Relaxed surfaces of SnPt3Sc4 (P4/mmm)

Miller indices refer to the conventional cell with roughly a = 4.6 Å, c = 7.0 Å. A slab's termination, or an adsorbate's site, needn't be the most stable one. Unless it was free, the lattice is the bulk crystal's, which may come from another functional.

A (100) slab (6 Pt, 8 Sc and 2 Sn atoms), relaxed in RPBE with the first 8 atoms held:
16
Lattice="4.7314 0 0 0 7.0278 0 0 0 21.9971" pbc="T T F"
Pt 2.366 0 9.816
Sc 0 1.874 9.816
Pt 2.366 3.514 9.816
Sc 0 5.154 9.816
Sn 0 0 12.181
Sc 2.366 1.874 12.181
Pt 0 3.514 12.181
Sc 2.366 5.154 12.181
Sn 0 0 7.089
Sc 2.366 1.833 7.536
Sc 2.366 5.195 7.536
Pt 0 3.514 7.73
Pt 2.366 0 14.17
Pt 2.366 3.514 14.322
Sc 0 1.828 14.59
Sc 0 5.2 14.59

A (100) slab (6 Pt, 8 Sc and 2 Sn atoms), relaxed in RPBE with the first 8 atoms held:
16
Lattice="4.7314 0 0 0 7.0278 0 0 0 21.9971" pbc="T T F"
Sn 0 0 5.839
Sc 2.366 1.833 6.286
Sc 2.366 5.195 6.286
Pt 0 3.514 6.48
Pt 2.366 0 8.566
Sc 0 1.874 8.566
Pt 2.366 3.514 8.566
Sc 0 5.154 8.566
Sn 0 0 10.999
Sc 2.366 1.88 10.95
Pt 0 3.514 11.036
Sc 2.366 5.148 10.95
Pt 2.366 0 12.943
Pt 2.366 3.514 13.11
Sc 0 1.835 13.387
Sc 0 5.193 13.387

A (100) slab (6 Pt, 8 Sc and 2 Sn atoms), relaxed in RPBE with the first 8 atoms held:
16
Lattice="4.7314 0 0 0 7.0278 0 0 0 21.9971" pbc="T T F"
Sc 0 1.828 6.157
Sc 0 5.2 6.157
Pt 2.366 3.514 6.425
Pt 2.366 0 6.577
Sn 0 0 8.566
Sc 2.366 1.874 8.566
Pt 0 3.514 8.566
Sc 2.366 5.154 8.566
Pt 2.366 3.514 10.94
Sc 0 1.809 10.998
Sc 0 5.219 10.998
Pt 2.366 0 11.41
Pt 0 3.514 13.052
Sc 2.366 1.898 13.34
Sc 2.366 5.13 13.34
Sn 0 0 13.667

A (100) slab with N added as an adsorbate (1 N, 12 Pt, 16 Sc and 4 Sn atoms), relaxed in RPBE with the first 16 atoms held:
33
Lattice="4.7314 7.0278 0 -4.7314 7.0278 0 0 0 21.9971" pbc="T T F"
Sn 0 0 5.839
Sn 0 7.028 5.839
Sc -2.366 5.195 6.286
Sc 2.366 5.195 6.286
Sc -2.366 8.861 6.286
Sc 2.366 8.861 6.286
Pt 0 3.514 6.48
Pt 0 10.542 6.48
Sc 0 1.874 8.566
Pt -2.366 3.514 8.566
Pt 2.366 3.514 8.566
Sc 0 5.154 8.566
Pt -2.366 7.028 8.566
Pt 2.366 7.028 8.566
Sc 0 8.902 8.566
Sc 0 12.181 8.566
Pt -0.013 10.541 10.781
Sc -2.342 5.146 10.962
Sc 2.373 5.158 10.956
Sn 0.012 7.057 11.031
Sc -2.359 8.898 10.956
Sc 2.39 8.91 10.962
Sn 0.012 14.027 11.032
Pt -0.028 3.514 11.051
Pt -2.37 7.033 12.943
Pt 2.361 7.024 12.943
Pt 2.286 3.514 13.072
Pt -2.079 3.514 13.151
Sc 0.069 1.796 13.396
Sc 0.07 5.233 13.396
Sc 0.062 8.934 13.53
Sc 0.063 12.151 13.532
N 0.946 10.542 14.267

A (100) slab with N added as an adsorbate (1 N, 12 Pt, 16 Sc and 4 Sn atoms), relaxed in RPBE with the first 16 atoms held:
33
Lattice="4.7314 7.0278 0 -4.7314 7.0278 0 0 0 21.9971" pbc="T T F"
Sc 0 1.828 6.157
Sc 0 5.2 6.157
Sc 0 8.856 6.157
Sc 0 12.227 6.157
Pt -2.366 3.514 6.425
Pt 2.366 3.514 6.425
Pt -2.366 7.028 6.577
Pt 2.366 7.028 6.577
Sn 0 0 8.566
Pt 0 3.514 8.566
Sc -2.366 5.154 8.566
Sc 2.366 5.154 8.566
Sn 0 7.028 8.566
Sc -2.366 8.902 8.566
Sc 2.366 8.902 8.566
Pt 0 10.542 8.566
Pt -2.494 7.07 10.944
Pt 2.494 7.07 10.944
Pt -2.378 10.51 10.927
Pt 2.378 10.51 10.927
Sc 0 12.21 10.917
Sc 0 1.831 11.024
Sc 0 5.22 10.985
Sc 0 8.81 11.064
Pt 0 3.585 13.037
Sc -2.332 5.222 13.182
Sc 2.332 5.222 13.182
Sc -2.148 8.705 13.241
Sc 2.148 8.705 13.241
N 0 8.854 13.19
Pt 0 11.006 13.215
Sn 0 13.979 13.698
Sn 0 6.704 14.19

A (100) slab (12 Pt, 16 Sc and 4 Sn atoms), relaxed in RPBE with the first 16 atoms held:
32
Lattice="4.7314 7.0278 0 -4.7314 7.0278 0 0 0 21.9971" pbc="T T F"
Sn 0 0 5.839
Sn 0 7.028 5.839
Sc -2.366 5.195 6.286
Sc 2.366 5.195 6.286
Sc -2.366 8.861 6.286
Sc 2.366 8.861 6.286
Pt 0 3.514 6.48
Pt 0 10.542 6.48
Sc 0 1.874 8.566
Pt -2.366 3.514 8.566
Pt 2.366 3.514 8.566
Sc 0 5.154 8.566
Pt -2.366 7.028 8.566
Pt 2.366 7.028 8.566
Sc 0 8.902 8.566
Sc 0 12.181 8.566
Sc -2.355 5.15 10.948
Sc 2.376 5.149 10.947
Sc -2.356 8.907 10.947
Sc 2.376 8.906 10.948
Sn -4.72 7.031 11.002
Sn 0.011 7.025 11.001
Pt 0.019 10.541 11.024
Pt 0.02 3.514 11.051
Pt -2.364 7.031 12.938
Pt 2.368 7.025 12.938
Pt -2.352 3.514 13.102
Pt -2.348 10.542 13.101
Sc 0.01 1.832 13.391
Sc 0.011 5.197 13.391
Sc 0.01 8.86 13.388
Sc 0.011 12.225 13.39

A (112) slab (9 Pt, 12 Sc and 3 Sn atoms), relaxed in RPBE with the first 8 atoms held:
24
Lattice="6.6912 0 0 0 9.7037 0 0 0 19.9076" pbc="T T F"
Sc 1.673 0.272 9.873
Sc 5.018 0.272 9.873
Pt 0 2.783 9.954
Sn 3.346 2.783 9.954
Sc 1.673 5.294 10.035
Sc 5.018 5.294 10.035
Pt 0 7.635 9.954
Pt 3.346 7.635 9.954
Sn 0 5.163 7.055
Sc 1.637 2.647 7.509
Sc 5.054 2.647 7.509
Sc 1.679 7.662 7.616
Sc 5.013 7.662 7.616
Pt 0 0.303 7.767
Pt 3.346 0.331 7.777
Pt 3.346 5.147 7.89
Pt 3.346 0.418 12.018
Pt 3.346 5.235 12.13
Pt 0 5.263 12.14
Sc 1.679 7.608 12.291
Sc 5.013 7.608 12.291
Sc 1.637 2.918 12.398
Sc 5.054 2.918 12.398
Sn 0 0.403 12.853

A (112) slab with N added as an adsorbate (1 N, 9 Pt, 12 Sc and 3 Sn atoms), relaxed in RPBE with the first 14 atoms held:
25
Lattice="6.6912 0 0 0 9.7037 0 0 0 19.9076" pbc="T T F"
Sn 0 5.163 5.805
Sc 1.637 2.647 6.259
Sc 5.054 2.647 6.259
Sc 1.679 7.662 6.366
Sc 5.013 7.662 6.366
Pt 0 0.303 6.517
Pt 3.346 0.331 6.527
Pt 3.346 5.147 6.64
Sc 1.673 0.272 8.623
Sc 5.018 0.272 8.623
Pt 0 2.783 8.704
Sn 3.346 2.783 8.704
Pt 0 7.635 8.704
Pt 3.346 7.635 8.704
Sc 1.629 5.277 8.7
Sc 5.062 5.277 8.7
Pt 3.346 0.284 10.756
Pt 0 5.296 10.811
Pt 3.346 5.546 10.854
Sc 1.666 7.683 11.037
Sc 5.025 7.683 11.037
Sc 1.708 3.026 11.329
Sc 4.983 3.026 11.329
Sn 0 0.461 11.559
N 3.346 3.868 12.04

A (112) slab with N added as an adsorbate (1 N, 9 Pt, 12 Sc and 3 Sn atoms), relaxed in RPBE with the first 14 atoms held:
25
Lattice="6.6912 0 0 0 9.7037 0 0 0 19.9076" pbc="T T F"
Sn 0 5.163 5.805
Sc 1.637 2.647 6.259
Sc 5.054 2.647 6.259
Sc 1.679 7.662 6.366
Sc 5.013 7.662 6.366
Pt 0 0.303 6.517
Pt 3.346 0.331 6.527
Pt 3.346 5.147 6.64
Sc 1.673 0.272 8.623
Sc 5.018 0.272 8.623
Pt 0 2.783 8.704
Sn 3.346 2.783 8.704
Pt 0 7.635 8.704
Pt 3.346 7.635 8.704
Sc 1.63 5.241 8.696
Sc 5.075 5.251 8.662
Pt 3.275 0.326 10.77
Pt 3.409 5.235 10.782
Pt 6.646 5.363 10.797
Sc 1.739 7.47 11.036
Sc 4.996 7.593 11.026
Sc 5.129 2.779 11.256
Sc 1.591 2.906 11.286
Sn 0.181 0.189 11.636
N 0.029 2.213 12.278

A (112) slab with N added as an adsorbate (1 N, 9 Pt, 12 Sc and 3 Sn atoms), relaxed in RPBE with the first 14 atoms held:
25
Lattice="6.6912 0 0 0 9.7037 0 0 0 19.9076" pbc="T T F"
Sn 0 5.163 5.805
Sc 1.637 2.647 6.259
Sc 5.054 2.647 6.259
Sc 1.679 7.662 6.366
Sc 5.013 7.662 6.366
Pt 0 0.303 6.517
Pt 3.346 0.331 6.527
Pt 3.346 5.147 6.64
Sc 1.673 0.272 8.623
Sc 5.018 0.272 8.623
Pt 0 2.783 8.704
Sn 3.346 2.783 8.704
Pt 0 7.635 8.704
Pt 3.346 7.635 8.704
Sc 1.606 5.287 8.679
Sc 5.047 5.26 8.73
N 1.528 0.325 10.823
Pt 0.063 5.23 10.841
Pt 3.212 5.188 10.795
Pt 3.699 0.346 10.9
Sc 1.542 7.921 11.023
Sc 1.514 2.428 11.071
Sc 4.948 7.41 11.077
Sc 5.017 3.047 11.183
Sn 6.166 0.343 12.108

A (112) slab (9 Pt, 12 Sc and 3 Sn atoms), relaxed in RPBE with the first 14 atoms held:
24
Lattice="6.6912 0 0 0 9.7037 0 0 0 19.9076" pbc="T T F"
Sn 0 5.163 5.805
Sc 1.637 2.647 6.259
Sc 5.054 2.647 6.259
Sc 1.679 7.662 6.366
Sc 5.013 7.662 6.366
Pt 0 0.303 6.517
Pt 3.346 0.331 6.527
Pt 3.346 5.147 6.64
Sc 1.673 0.272 8.623
Sc 5.018 0.272 8.623
Pt 0 2.783 8.704
Sn 3.346 2.783 8.704
Pt 0 7.635 8.704
Pt 3.346 7.635 8.704
Sc 1.614 5.264 8.656
Sc 5.077 5.264 8.656
Pt 3.346 0.401 10.758
Pt 3.346 5.22 10.757
Pt 0 5.253 10.823
Sc 1.683 7.553 11.032
Sc 5.008 7.553 11.032
Sc 1.636 2.95 11.138
Sc 5.055 2.95 11.138
Sn 0 0.394 11.555
